Relaxed structures from a DFT study of an adlayer of CN on Si-terminated TaSi2(10-12)

They can include metastable forms and reference structures, such as a clean host or a free molecule. Learned potentials proposed many of the starting structures, and made any amorphous part.

A slab (C10N10Si60Ta27), relaxed in rev-vdW-DF2 with the first 45 atoms held:
107
Lattice="14.3049 0 0 -4.6427 10.6756 0 0 0 25" pbc="T T F"
Si 10.787 1.638 6
Si 6.519 2.264 6.038
Si -0.298 5.197 6
Si 9.74 5.822 6.038
Si 2.923 8.755 6
Si -1.344 9.381 6.038
Si 13.721 0.529 6.488
Si 2.636 4.087 6.488
Si 5.857 7.646 6.488
Ta 8.317 0.564 6.88
Si 4.068 1.101 6.86
Ta 11.538 4.123 6.88
Si 7.289 4.66 6.86
Ta 0.454 7.681 6.88
Si 10.509 8.218 6.86
Ta 0.257 3.004 7.31
Ta 3.478 6.563 7.31
Ta 6.698 10.121 7.31
Ta 1.67 0.107 7.74
Ta 4.891 3.665 7.74
Ta 8.112 7.224 7.74
Si 9.069 3.049 7.759
Si -2.015 6.607 7.759
Si 1.205 10.166 7.759
Si 12.182 1.921 8.132
Si 1.098 5.48 8.132
Si 4.319 9.038 8.132
Si 6.761 2.045 8.581
Si 2.493 2.671 8.62
Si 9.981 5.604 8.581
Si 5.714 6.229 8.62
Si -1.103 9.162 8.581
Si 8.935 9.788 8.62
Si 9.695 0.936 9.069
Si -1.389 4.494 9.069
Si 1.831 8.053 9.069
Si 0.042 1.508 9.442
Si 3.263 5.067 9.442
Si 6.483 8.625 9.442
Ta 4.291 0.971 9.461
Ta 7.512 4.53 9.461
Ta 10.733 8.088 9.461
Ta 10.536 3.411 9.891
Ta -0.548 6.97 9.891
Ta 2.672 10.528 9.891
Ta 11.936 0.498 10.321
Si 5.012 3.45 10.309
Ta 0.867 4.058 10.302
Ta 4.086 7.634 10.344
Si 8.288 7.018 10.368
Si -2.805 10.585 10.357
Si 8.185 2.313 10.692
Si 11.41 5.864 10.659
Si 0.316 9.438 10.692
Si 12.778 3.026 11.147
Si 5.988 6.005 11.086
Si 4.934 10.152 11.124
Si 1.719 6.571 11.187
Si 9.208 9.58 11.17
Si 2.7 2.447 11.253
Si 5.657 1.331 11.587
Si 8.84 4.886 11.616
Si -2.24 8.465 11.63
Ta 0.281 1.392 12.053
Ta 3.592 4.976 12.083
Si 2.447 9.086 12.149
Si 10.346 1.952 12.197
Si -0.764 5.526 12.165
Ta 6.73 8.438 12.16
Ta 6.494 3.7 12.372
Ta 3.378 0.176 12.465
Ta 9.787 7.295 12.551
Ta 11.092 4.459 12.73
Ta 7.913 0.949 12.839
Ta 0.032 8.059 12.82
Si 11.789 0.216 13.05
Si 0.712 3.856 13.018
Si 4.257 7.506 13.043
Si 6.149 6.001 13.536
Si 4.131 2.538 13.582
Si 8.784 3.373 13.584
Si 12.895 2.917 13.732
Si -2.184 6.747 13.718
C 8.158 8.542 13.675
Si -3.763 9.777 13.709
Si 1.039 10.379 13.728
Si 1.976 6.522 13.758
C 13.235 1.069 13.883
C 2.187 4.628 13.893
Si 4.967 9.855 13.852
C 9.63 5.799 14.019
N 0.216 0.652 14.082
C 6.707 2.02 14.131
N 3.382 4.037 14.068
C -1.207 9.05 14.131
N 9.211 8.707 14.336
N 5.732 2.756 14.419
N -2.167 9.799 14.466
N 9.656 4.663 14.562
C 6.498 6.124 15.338
C -1.928 6.369 15.502
C 5.43 9.61 15.624
C 1.24 10.195 15.551
N 6.801 6.095 16.465
N -1.697 6.068 16.605
N 5.752 9.547 16.744
N 1.407 10.05 16.697

A slab (C12N12Si60Ta27), relaxed in rev-vdW-DF2 with the first 45 atoms held:
111
Lattice="14.3049 0 0 -4.6427 10.6756 0 0 0 25" pbc="T T F"
Si 10.787 1.638 6
Si 6.519 2.264 6.038
Si -0.298 5.197 6
Si 9.74 5.822 6.038
Si 2.923 8.755 6
Si -1.344 9.381 6.038
Si 13.721 0.529 6.488
Si 2.636 4.087 6.488
Si 5.857 7.646 6.488
Ta 8.317 0.564 6.88
Si 4.068 1.101 6.86
Ta 11.538 4.123 6.88
Si 7.289 4.66 6.86
Ta 0.454 7.681 6.88
Si 10.509 8.218 6.86
Ta 0.257 3.004 7.31
Ta 3.478 6.563 7.31
Ta 6.698 10.121 7.31
Ta 1.67 0.107 7.74
Ta 4.891 3.665 7.74
Ta 8.112 7.224 7.74
Si 9.069 3.049 7.759
Si -2.015 6.607 7.759
Si 1.205 10.166 7.759
Si 12.182 1.921 8.132
Si 1.098 5.48 8.132
Si 4.319 9.038 8.132
Si 6.761 2.045 8.581
Si 2.493 2.671 8.62
Si 9.981 5.604 8.581
Si 5.714 6.229 8.62
Si -1.103 9.162 8.581
Si 8.935 9.788 8.62
Si 9.695 0.936 9.069
Si -1.389 4.494 9.069
Si 1.831 8.053 9.069
Si 0.042 1.508 9.442
Si 3.263 5.067 9.442
Si 6.483 8.625 9.442
Ta 4.291 0.971 9.461
Ta 7.512 4.53 9.461
Ta 10.733 8.088 9.461
Ta 10.536 3.411 9.891
Ta -0.548 6.97 9.891
Ta 2.672 10.528 9.891
Ta 11.926 0.512 10.326
Ta 0.865 4.056 10.307
Ta 4.091 7.627 10.331
Si 5.036 3.444 10.376
Si 8.3 7.022 10.362
Si -2.803 10.596 10.361
Si 8.199 2.297 10.74
Si 11.409 5.857 10.668
Si 0.337 9.439 10.713
Si 5.994 5.992 11.095
Si 9.201 9.617 11.14
Si 4.945 10.134 11.101
Si 12.745 3.022 11.163
Si 1.725 6.573 11.191
Si 2.74 2.464 11.251
Si 5.652 1.322 11.563
Si 8.871 4.897 11.594
Si -2.183 8.489 11.582
Ta 0.281 1.426 12.061
Ta 3.604 4.972 12.129
Ta 6.746 8.429 12.122
Si 10.277 2.003 12.229
Si -0.795 5.56 12.158
Si 2.443 9.048 12.237
Ta 3.374 0.195 12.467
Ta 6.636 3.728 12.476
Ta 9.849 7.411 12.498
Ta 11.051 4.486 12.794
Ta 0.058 8.034 12.834
Ta 7.882 0.86 12.88
Si 11.748 0.246 13.018
Si 0.656 3.897 13.002
Si 4.261 7.492 12.966
Si 6.162 6.023 13.56
Si 3.855 2.441 13.741
Si 12.88 2.923 13.746
Si -2.166 6.82 13.726
C 8.145 8.537 13.669
Si -3.772 9.777 13.716
Si 4.985 9.735 13.791
Si 0.968 10.357 13.811
C 13.211 1.071 13.86
C 6.451 1.909 13.902
C 2.093 4.686 13.876
C 9.829 6.053 14.021
N 0.196 0.655 14.058
Si 8.711 3.709 14.145
N 3.276 4.042 14.075
Si 1.908 6.564 14.092
C -1.204 9.044 14.119
N 5.559 2.709 14.276
N 9.165 8.749 14.351
N -2.168 9.803 14.441
C 8.777 1.528 14.665
N 9.797 4.996 14.696
N 9.086 2.422 15.417
C 6.511 6.241 15.352
C -1.828 6.298 15.461
C 5.434 9.618 15.573
C 2.736 6.959 15.702
C 1.03 10.357 15.652
N -1.482 5.905 16.505
N 6.876 6.292 16.46
N 3.223 7.263 16.718
N 5.826 9.672 16.671
N 1.084 10.413 16.816

A slab (C12N12Si60Ta27), relaxed in rev-vdW-DF2 with the first 45 atoms held:
111
Lattice="14.3049 0 0 -4.6427 10.6756 0 0 0 25" pbc="T T F"
Si 10.787 1.638 6
Si 6.519 2.264 6.038
Si -0.298 5.197 6
Si 9.74 5.822 6.038
Si 2.923 8.755 6
Si -1.344 9.381 6.038
Si 13.721 0.529 6.488
Si 2.636 4.087 6.488
Si 5.857 7.646 6.488
Ta 8.317 0.564 6.88
Si 4.068 1.101 6.86
Ta 11.538 4.123 6.88
Si 7.289 4.66 6.86
Ta 0.454 7.681 6.88
Si 10.509 8.218 6.86
Ta 0.257 3.004 7.31
Ta 3.478 6.563 7.31
Ta 6.698 10.121 7.31
Ta 1.67 0.107 7.74
Ta 4.891 3.665 7.74
Ta 8.112 7.224 7.74
Si 9.069 3.049 7.759
Si -2.015 6.607 7.759
Si 1.205 10.166 7.759
Si 12.182 1.921 8.132
Si 1.098 5.48 8.132
Si 4.319 9.038 8.132
Si 6.761 2.045 8.581
Si 2.493 2.671 8.62
Si 9.981 5.604 8.581
Si 5.714 6.229 8.62
Si -1.103 9.162 8.581
Si 8.935 9.788 8.62
Si 9.695 0.936 9.069
Si -1.389 4.494 9.069
Si 1.831 8.053 9.069
Si 0.042 1.508 9.442
Si 3.263 5.067 9.442
Si 6.483 8.625 9.442
Ta 4.291 0.971 9.461
Ta 7.512 4.53 9.461
Ta 10.733 8.088 9.461
Ta 10.536 3.411 9.891
Ta -0.548 6.97 9.891
Ta 2.672 10.528 9.891
Ta 11.928 0.51 10.316
Ta 0.871 4.047 10.286
Ta 4.083 7.63 10.31
Si 5.054 3.453 10.394
Si 8.288 7.01 10.366
Si -2.809 10.594 10.369
Si 8.202 2.302 10.746
Si 11.411 5.858 10.675
Si 0.332 9.439 10.712
Si 6 5.976 11.133
Si 9.203 9.619 11.139
Si 4.947 10.134 11.099
Si 2.735 2.453 11.248
Si 12.751 3.037 11.181
Si 1.711 6.562 11.188
Si 5.653 1.332 11.569
Si 8.877 4.897 11.616
Si -2.192 8.477 11.603
Ta 0.277 1.415 12.072
Ta 3.581 4.981 12.119
Ta 6.753 8.442 12.13
Si 10.287 2.002 12.215
Si -0.784 5.538 12.18
Si 2.444 9.042 12.21
Ta 3.384 0.198 12.471
Ta 6.647 3.724 12.528
Ta 9.832 7.396 12.484
Ta 11.109 4.47 12.796
Ta 0.059 8.034 12.837
Ta 7.89 0.849 12.885
Si 4.265 7.476 12.937
Si 11.782 0.284 13.005
Si 0.659 3.881 12.96
Si 6.256 6.05 13.5
Si -2.17 6.785 13.744
C 8.164 8.55 13.661
Si -3.778 9.808 13.732
Si 3.866 2.423 13.763
C 2.1 4.666 13.837
Si 4.988 9.713 13.777
Si 0.985 10.341 13.812
C 13.207 1.129 13.864
C 6.473 1.887 13.94
N 3.287 4.03 14.048
C 9.79 6.016 14.007
N 0.189 0.677 14.087
Si 12.912 2.995 14.109
Si 8.872 3.586 14.053
Si 1.887 6.53 14.104
C -1.206 9.052 14.112
N 5.578 2.692 14.292
N 9.193 8.739 14.341
N -2.169 9.803 14.44
C 8.813 1.468 14.673
N 9.782 4.986 14.711
N 9.181 2.352 15.411
C 5.502 9.543 15.539
C -2.049 6.635 15.571
C -0.499 3.41 15.689
C 2.836 6.887 15.659
C 1.071 10.296 15.651
N 0.172 3.769 16.574
N 3.454 7.131 16.618
N 5.97 9.494 16.607
N -1.964 6.589 16.733
N 1.166 10.312 16.814

A slab (C12N12Si60Ta27), relaxed in rev-vdW-DF2 with the first 45 atoms held:
111
Lattice="14.3049 0 0 -4.6427 10.6756 0 0 0 25" pbc="T T F"
Si 10.787 1.638 6
Si 6.519 2.264 6.038
Si -0.298 5.197 6
Si 9.74 5.822 6.038
Si 2.923 8.755 6
Si -1.344 9.381 6.038
Si 13.721 0.529 6.488
Si 2.636 4.087 6.488
Si 5.857 7.646 6.488
Ta 8.317 0.564 6.88
Si 4.068 1.101 6.86
Ta 11.538 4.123 6.88
Si 7.289 4.66 6.86
Ta 0.454 7.681 6.88
Si 10.509 8.218 6.86
Ta 0.257 3.004 7.31
Ta 3.478 6.563 7.31
Ta 6.698 10.121 7.31
Ta 1.67 0.107 7.74
Ta 4.891 3.665 7.74
Ta 8.112 7.224 7.74
Si 9.069 3.049 7.759
Si -2.015 6.607 7.759
Si 1.205 10.166 7.759
Si 12.182 1.921 8.132
Si 1.098 5.48 8.132
Si 4.319 9.038 8.132
Si 6.761 2.045 8.581
Si 2.493 2.671 8.62
Si 9.981 5.604 8.581
Si 5.714 6.229 8.62
Si -1.103 9.162 8.581
Si 8.935 9.788 8.62
Si 9.695 0.936 9.069
Si -1.389 4.494 9.069
Si 1.831 8.053 9.069
Si 0.042 1.508 9.442
Si 3.263 5.067 9.442
Si 6.483 8.625 9.442
Ta 4.291 0.971 9.461
Ta 7.512 4.53 9.461
Ta 10.733 8.088 9.461
Ta 10.536 3.411 9.891
Ta -0.548 6.97 9.891
Ta 2.672 10.528 9.891
Ta 11.937 0.505 10.311
Si 5.01 3.455 10.328
Ta 0.87 4.054 10.285
Si 8.294 7.03 10.34
Ta 4.088 7.634 10.287
Si -2.806 10.587 10.364
Si 8.189 2.308 10.679
Si 11.403 5.877 10.676
Si 0.319 9.433 10.706
Si 4.921 10.153 11.116
Si 2.696 2.447 11.244
Si 12.774 3.045 11.168
Si 1.707 6.587 11.173
Si 9.229 9.6 11.171
Si 5.883 6.004 11.28
Si 5.674 1.326 11.573
Si 8.892 4.837 11.584
Si -2.23 8.466 11.66
Ta 0.282 1.405 12.058
Ta 3.541 4.979 12.066
Ta 6.767 8.52 12.137
Si 10.371 1.948 12.166
Si -0.749 5.505 12.165
Si 2.496 9.047 12.217
Ta 6.543 3.703 12.367
Ta 3.403 0.198 12.47
Ta 9.723 7.247 12.559
Ta 7.922 0.968 12.848
Ta 11.115 4.459 12.76
Ta 0.059 8.053 12.844
Si 4.276 7.557 12.947
Si 11.86 0.292 13.036
Si 0.718 3.877 12.987
Si 7.277 6.179 13.307
Si 4.107 2.539 13.64
Si 8.857 3.314 13.584
C 8.193 8.69 13.65
Si -2.154 6.727 13.73
Si -3.731 9.885 13.73
C 2.159 4.683 13.85
Si 5.03 9.901 13.841
Si 1.058 10.38 13.756
C 13.257 1.174 13.902
N 3.375 4.073 13.993
N 0.229 0.738 14.146
C 6.723 2.075 14.105
Si 12.938 3.044 14.092
C 9.639 5.776 14.068
Si 1.944 6.55 14.101
C -1.174 9.082 14.138
N 5.746 2.841 14.348
N 9.269 8.758 14.298
N -2.136 9.827 14.472
N 9.66 4.628 14.592
C 6.766 6.071 15.065
C -2.208 6.733 15.565
C 5.595 9.625 15.575
C 1.13 10.368 15.593
C -0.555 3.554 15.685
C 2.744 7.009 15.704
N 6.419 5.893 16.166
N 0.048 4.019 16.571
N 6.084 9.592 16.635
N -2.288 6.756 16.729
N 3.208 7.42 16.692
N 1.165 10.413 16.758

A slab (C14N14Si60Ta27), relaxed in rev-vdW-DF2 with the first 45 atoms held:
115
Lattice="14.3049 0 0 -4.6427 10.6756 0 0 0 25" pbc="T T F"
Si 10.787 1.638 6
Si 6.519 2.264 6.038
Si -0.298 5.197 6
Si 9.74 5.822 6.038
Si 2.923 8.755 6
Si -1.344 9.381 6.038
Si 13.721 0.529 6.488
Si 2.636 4.087 6.488
Si 5.857 7.646 6.488
Ta 8.317 0.564 6.88
Si 4.068 1.101 6.86
Ta 11.538 4.123 6.88
Si 7.289 4.66 6.86
Ta 0.454 7.681 6.88
Si 10.509 8.218 6.86
Ta 0.257 3.004 7.31
Ta 3.478 6.563 7.31
Ta 6.698 10.121 7.31
Ta 1.67 0.107 7.74
Ta 4.891 3.665 7.74
Ta 8.112 7.224 7.74
Si 9.069 3.049 7.759
Si -2.015 6.607 7.759
Si 1.205 10.166 7.759
Si 12.182 1.921 8.132
Si 1.098 5.48 8.132
Si 4.319 9.038 8.132
Si 6.761 2.045 8.581
Si 2.493 2.671 8.62
Si 9.981 5.604 8.581
Si 5.714 6.229 8.62
Si -1.103 9.162 8.581
Si 8.935 9.788 8.62
Si 9.695 0.936 9.069
Si -1.389 4.494 9.069
Si 1.831 8.053 9.069
Si 0.042 1.508 9.442
Si 3.263 5.067 9.442
Si 6.483 8.625 9.442
Ta 4.291 0.971 9.461
Ta 7.512 4.53 9.461
Ta 10.733 8.088 9.461
Ta 10.536 3.411 9.891
Ta -0.548 6.97 9.891
Ta 2.672 10.528 9.891
Ta 11.93 0.515 10.309
Si 8.268 7.013 10.334
Ta 4.093 7.617 10.322
Si 5.048 3.44 10.388
Ta 0.873 4.061 10.387
Si -2.803 10.57 10.373
Si 8.21 2.303 10.722
Si 11.347 5.902 10.692
Si 0.301 9.432 10.695
Si 1.727 6.579 11.147
Si 4.942 10.151 11.083
Si 2.718 2.427 11.244
Si 12.754 3.035 11.206
Si 9.243 9.662 11.151
Si 5.899 5.951 11.295
Si 5.664 1.341 11.558
Si 8.92 4.851 11.582
Si -2.264 8.424 11.711
Si -0.839 5.481 11.932
Ta 0.296 1.42 12.03
Ta 3.537 4.94 12.041
Ta 6.747 8.501 12.105
Si 10.326 2.041 12.203
Si 2.427 9.053 12.213
Ta 3.423 0.187 12.453
Ta 6.705 3.682 12.478
Ta 9.673 7.38 12.45
Ta 7.936 0.865 12.868
Ta 11.147 4.52 12.859
Ta 0.011 8.036 12.861
Si 11.828 0.336 12.989
Si 4.222 7.603 12.981
Si 0.654 4.202 13.345
Si 7.323 6.197 13.312
C 8.133 8.74 13.635
Si 4.041 2.282 13.734
Si -3.791 9.89 13.687
Si 5.104 9.831 13.815
Si 1.021 10.345 13.791
C 13.247 1.215 13.851
N 3.482 3.887 13.859
C 6.58 1.872 13.974
C 2.362 4.64 13.992
C 9.755 6.028 14.017
N 0.217 0.766 14.104
Si 8.918 3.545 14.062
C 0.033 6.037 14.063
C -1.287 9.055 14.075
Si 12.931 3.056 14.193
N 5.698 2.686 14.338
Si -1.784 6.09 14.344
N 9.197 8.81 14.291
N 0.983 6.952 14.4
N -2.203 9.843 14.415
Si 2.631 6.406 14.507
C 8.907 1.463 14.628
N 9.773 4.98 14.712
C 6.835 6.151 15.084
N 9.285 2.314 15.407
C 5.506 9.583 15.593
C 1.174 10.162 15.616
C -2.336 6.995 15.847
C -0.897 3.385 15.964
N 6.547 5.988 16.204
C 3.268 6.696 16.191
N 5.854 9.512 16.705
N -2.775 7.558 16.769
N 1.333 10.043 16.766
N -0.565 3.728 17.029
N 3.624 6.893 17.282

A slab (C14N14Si60Ta27), relaxed in rev-vdW-DF2 with the first 45 atoms held:
115
Lattice="14.3049 0 0 -4.6427 10.6756 0 0 0 25" pbc="T T F"
Si 10.787 1.638 6
Si 6.519 2.264 6.038
Si -0.298 5.197 6
Si 9.74 5.822 6.038
Si 2.923 8.755 6
Si -1.344 9.381 6.038
Si 13.721 0.529 6.488
Si 2.636 4.087 6.488
Si 5.857 7.646 6.488
Ta 8.317 0.564 6.88
Si 4.068 1.101 6.86
Ta 11.538 4.123 6.88
Si 7.289 4.66 6.86
Ta 0.454 7.681 6.88
Si 10.509 8.218 6.86
Ta 0.257 3.004 7.31
Ta 3.478 6.563 7.31
Ta 6.698 10.121 7.31
Ta 1.67 0.107 7.74
Ta 4.891 3.665 7.74
Ta 8.112 7.224 7.74
Si 9.069 3.049 7.759
Si -2.015 6.607 7.759
Si 1.205 10.166 7.759
Si 12.182 1.921 8.132
Si 1.098 5.48 8.132
Si 4.319 9.038 8.132
Si 6.761 2.045 8.581
Si 2.493 2.671 8.62
Si 9.981 5.604 8.581
Si 5.714 6.229 8.62
Si -1.103 9.162 8.581
Si 8.935 9.788 8.62
Si 9.695 0.936 9.069
Si -1.389 4.494 9.069
Si 1.831 8.053 9.069
Si 0.042 1.508 9.442
Si 3.263 5.067 9.442
Si 6.483 8.625 9.442
Ta 4.291 0.971 9.461
Ta 7.512 4.53 9.461
Ta 10.733 8.088 9.461
Ta 10.536 3.411 9.891
Ta -0.548 6.97 9.891
Ta 2.672 10.528 9.891
Ta 11.924 0.51 10.314
Ta 0.847 4.066 10.262
Ta 4.092 7.628 10.333
Si 5.033 3.451 10.361
Si 8.287 7.006 10.368
Si -2.811 10.596 10.379
Si 8.201 2.324 10.696
Si 11.404 5.875 10.695
Si 0.326 9.439 10.708
Si 5.993 5.979 11.116
Si 9.204 9.609 11.145
Si 4.936 10.122 11.091
Si 12.766 3.021 11.166
Si 1.743 6.581 11.224
Si 2.703 2.449 11.272
Si 5.672 1.332 11.571
Si 8.889 4.882 11.628
Si -2.186 8.447 11.565
Si -0.764 5.318 11.919
Ta 0.219 1.367 12.094
Ta 3.586 4.929 12.124
Ta 6.738 8.438 12.113
Si 10.277 2.006 12.206
Si 2.43 8.977 12.252
Ta 3.409 0.177 12.46
Ta 6.622 3.659 12.463
Ta 9.81 7.4 12.527
Ta 7.92 0.844 12.759
Si 1.007 3.707 12.794
Ta 11.146 4.497 12.824
Ta -0.044 8.005 12.895
Si 11.726 0.223 13.005
Si 4.335 7.497 13.003
Si 4.185 2.465 13.621
Si 6.154 5.977 13.588
C -0.905 6.067 13.631
C 8.108 8.532 13.682
Si 4.947 9.736 13.843
Si -3.855 9.815 13.754
Si 1.062 10.363 13.771
C 13.136 1.072 13.877
Si 8.872 3.469 13.94
C 2.275 4.521 13.917
Si 12.87 2.909 13.979
C 9.736 5.959 13.976
Si -2.391 7.158 14.01
N 0.129 0.67 14.14
C 6.728 1.877 14.07
N 3.499 3.957 14.141
C -1.295 9.122 14.081
N 5.793 2.645 14.417
N 0.179 6.505 14.425
N 9.114 8.727 14.388
N -2.204 9.985 14.356
N 9.771 4.898 14.639
Si 1.387 5.58 15.143
C 9.154 2.368 15.406
C -0.349 3.546 15.419
C 6.555 6.124 15.374
C 5.564 9.473 15.562
C 1.142 10.148 15.598
C -2.469 7.192 15.854
N 0.388 4.293 15.967
N 9.343 1.687 16.336
C 2.468 6.502 16.276
N 6.947 6.051 16.472
N 6.095 9.339 16.593
N 1.167 9.995 16.755
N 3.264 7.098 16.88
N -2.555 7.207 17.015

A slab (C14N14Si60Ta27), relaxed in rev-vdW-DF2 with the first 45 atoms held:
115
Lattice="14.3049 0 0 -4.6427 10.6756 0 0 0 25" pbc="T T F"
Si 10.787 1.638 6
Si 6.519 2.264 6.038
Si -0.298 5.197 6
Si 9.74 5.822 6.038
Si 2.923 8.755 6
Si -1.344 9.381 6.038
Si 13.721 0.529 6.488
Si 2.636 4.087 6.488
Si 5.857 7.646 6.488
Ta 8.317 0.564 6.88
Si 4.068 1.101 6.86
Ta 11.538 4.123 6.88
Si 7.289 4.66 6.86
Ta 0.454 7.681 6.88
Si 10.509 8.218 6.86
Ta 0.257 3.004 7.31
Ta 3.478 6.563 7.31
Ta 6.698 10.121 7.31
Ta 1.67 0.107 7.74
Ta 4.891 3.665 7.74
Ta 8.112 7.224 7.74
Si 9.069 3.049 7.759
Si -2.015 6.607 7.759
Si 1.205 10.166 7.759
Si 12.182 1.921 8.132
Si 1.098 5.48 8.132
Si 4.319 9.038 8.132
Si 6.761 2.045 8.581
Si 2.493 2.671 8.62
Si 9.981 5.604 8.581
Si 5.714 6.229 8.62
Si -1.103 9.162 8.581
Si 8.935 9.788 8.62
Si 9.695 0.936 9.069
Si -1.389 4.494 9.069
Si 1.831 8.053 9.069
Si 0.042 1.508 9.442
Si 3.263 5.067 9.442
Si 6.483 8.625 9.442
Ta 4.291 0.971 9.461
Ta 7.512 4.53 9.461
Ta 10.733 8.088 9.461
Ta 10.536 3.411 9.891
Ta -0.548 6.97 9.891
Ta 2.672 10.528 9.891
Ta 11.931 0.516 10.315
Ta 0.859 4.053 10.35
Si 8.277 6.997 10.336
Ta 4.09 7.628 10.324
Si 5.049 3.451 10.395
Si -2.806 10.57 10.362
Si 8.207 2.279 10.734
Si 11.342 5.9 10.708
Si 0.3 9.447 10.705
Si 1.712 6.61 11.11
Si 9.254 9.658 11.14
Si 4.952 10.148 11.084
Si 2.715 2.424 11.239
Si 12.761 3.037 11.186
Si 5.962 6.014 11.17
Si 5.655 1.364 11.614
Si 8.862 4.818 11.634
Si -2.244 8.412 11.713
Si -0.813 5.465 11.934
Ta 0.283 1.429 12.048
Ta 3.455 4.924 11.991
Ta 6.819 8.522 12.08
Si 10.329 2.038 12.202
Si 2.523 8.937 12.168
Ta 9.686 7.37 12.443
Ta 3.388 0.167 12.454
Ta 6.494 3.85 12.706
Ta 7.93 0.835 12.906
Ta 11.133 4.493 12.865
Ta 0.061 7.984 12.879
Si 11.836 0.316 12.996
Si 4.537 7.692 12.962
Si 0.794 3.999 13.158
Si 7.369 6.283 13.386
C 8.198 8.773 13.61
Si 1.059 10.268 13.582
Si -3.73 9.889 13.662
Si 4.088 2.153 13.755
C 4.75 4.868 13.755
N 4.124 6.162 13.838
C 13.252 1.154 13.869
N 3.66 3.889 13.935
C 0.057 5.877 13.874
Si 5.165 9.885 13.858
C 9.806 6.056 14.014
N 0.235 0.738 14.113
C 6.609 1.788 14.064
Si 12.968 3 14.119
Si 8.812 3.669 14.15
C 2.364 4.405 14.065
C -1.256 8.984 14.094
N 1.042 6.78 14.286
N 9.261 8.81 14.272
Si -1.696 5.861 14.408
N -2.162 9.779 14.442
N 5.69 2.51 14.493
C 8.935 1.524 14.609
N 9.816 5.009 14.729
Si 2.53 6.084 14.748
C 7.042 6.438 15.201
N 9.265 2.376 15.407
C 5.496 9.623 15.651
C -0.574 3.4 15.788
C -2.099 6.781 15.947
N 6.798 6.426 16.342
C 2.924 6.618 16.447
N -0.013 3.791 16.736
N 5.708 9.587 16.798
N -2.424 7.367 16.901
N 3.167 6.982 17.525

A slab (C14N14Si60Ta27), relaxed in rev-vdW-DF2 with the first 45 atoms held:
115
Lattice="14.3049 0 0 -4.6427 10.6756 0 0 0 25" pbc="T T F"
Si 10.787 1.638 6
Si 6.519 2.264 6.038
Si -0.298 5.197 6
Si 9.74 5.822 6.038
Si 2.923 8.755 6
Si -1.344 9.381 6.038
Si 13.721 0.529 6.488
Si 2.636 4.087 6.488
Si 5.857 7.646 6.488
Ta 8.317 0.564 6.88
Si 4.068 1.101 6.86
Ta 11.538 4.123 6.88
Si 7.289 4.66 6.86
Ta 0.454 7.681 6.88
Si 10.509 8.218 6.86
Ta 0.257 3.004 7.31
Ta 3.478 6.563 7.31
Ta 6.698 10.121 7.31
Ta 1.67 0.107 7.74
Ta 4.891 3.665 7.74
Ta 8.112 7.224 7.74
Si 9.069 3.049 7.759
Si -2.015 6.607 7.759
Si 1.205 10.166 7.759
Si 12.182 1.921 8.132
Si 1.098 5.48 8.132
Si 4.319 9.038 8.132
Si 6.761 2.045 8.581
Si 2.493 2.671 8.62
Si 9.981 5.604 8.581
Si 5.714 6.229 8.62
Si -1.103 9.162 8.581
Si 8.935 9.788 8.62
Si 9.695 0.936 9.069
Si -1.389 4.494 9.069
Si 1.831 8.053 9.069
Si 0.042 1.508 9.442
Si 3.263 5.067 9.442
Si 6.483 8.625 9.442
Ta 4.291 0.971 9.461
Ta 7.512 4.53 9.461
Ta 10.733 8.088 9.461
Ta 10.536 3.411 9.891
Ta -0.548 6.97 9.891
Ta 2.672 10.528 9.891
Ta 11.936 0.504 10.311
Si 5.019 3.445 10.342
Si 8.286 6.992 10.349
Ta 4.09 7.622 10.311
Ta 0.871 4.069 10.383
Si -2.794 10.565 10.386
Si 8.193 2.337 10.688
Si 11.333 5.903 10.698
Si 0.302 9.437 10.688
Si 1.731 6.597 11.128
Si 4.928 10.157 11.106
Si 2.704 2.426 11.245
Si 12.774 3.028 11.193
Si 9.247 9.636 11.176
Si 5.882 5.964 11.258
Si 5.696 1.317 11.549
Si 8.865 4.766 11.634
Si -2.278 8.42 11.735
Si -0.841 5.493 11.95
Ta 0.304 1.411 12.036
Ta 3.533 4.963 12.024
Si 10.37 1.978 12.117
Ta 6.75 8.501 12.14
Si 2.456 9.057 12.197
Ta 6.58 3.657 12.382
Ta 3.478 0.199 12.468
Ta 9.672 7.291 12.498
Ta 7.969 1.002 12.836
Ta 11.158 4.481 12.838
Ta 0.021 8.055 12.862
Si 11.854 0.29 13.025
Si 4.251 7.63 12.998
Si 0.695 4.173 13.299
Si 7.296 6.16 13.27
C 8.172 8.719 13.647
Si 4.232 2.334 13.73
Si -3.768 9.892 13.715
N 3.52 3.885 13.8
Si 1.13 10.374 13.762
C 13.265 1.194 13.862
Si 5.069 9.958 13.875
C 2.386 4.617 13.979
C 9.553 5.756 13.952
C 0.007 6.005 13.987
N 0.235 0.763 14.13
C 6.844 2.097 14.086
C -1.259 9.089 14.079
Si 9.388 2.896 14.191
Si 12.972 3.043 14.173
N 5.843 2.846 14.347
N 0.972 6.922 14.337
N 9.253 8.759 14.291
Si -1.795 5.982 14.393
N -2.169 9.882 14.428
N 9.588 4.636 14.545
Si 2.622 6.386 14.496
C 6.78 5.915 15.015
C 5.519 9.426 15.58
C 1.324 10.12 15.571
C 10.235 2.215 15.681
C -0.762 3.441 15.904
C -2.329 6.946 15.863
N 6.452 5.62 16.096
C 3.219 6.659 16.197
N 10.828 1.734 16.564
N 5.884 9.064 16.628
N -2.804 7.544 16.744
N 1.488 9.959 16.716
N -0.338 3.872 16.904
N 3.552 6.807 17.303
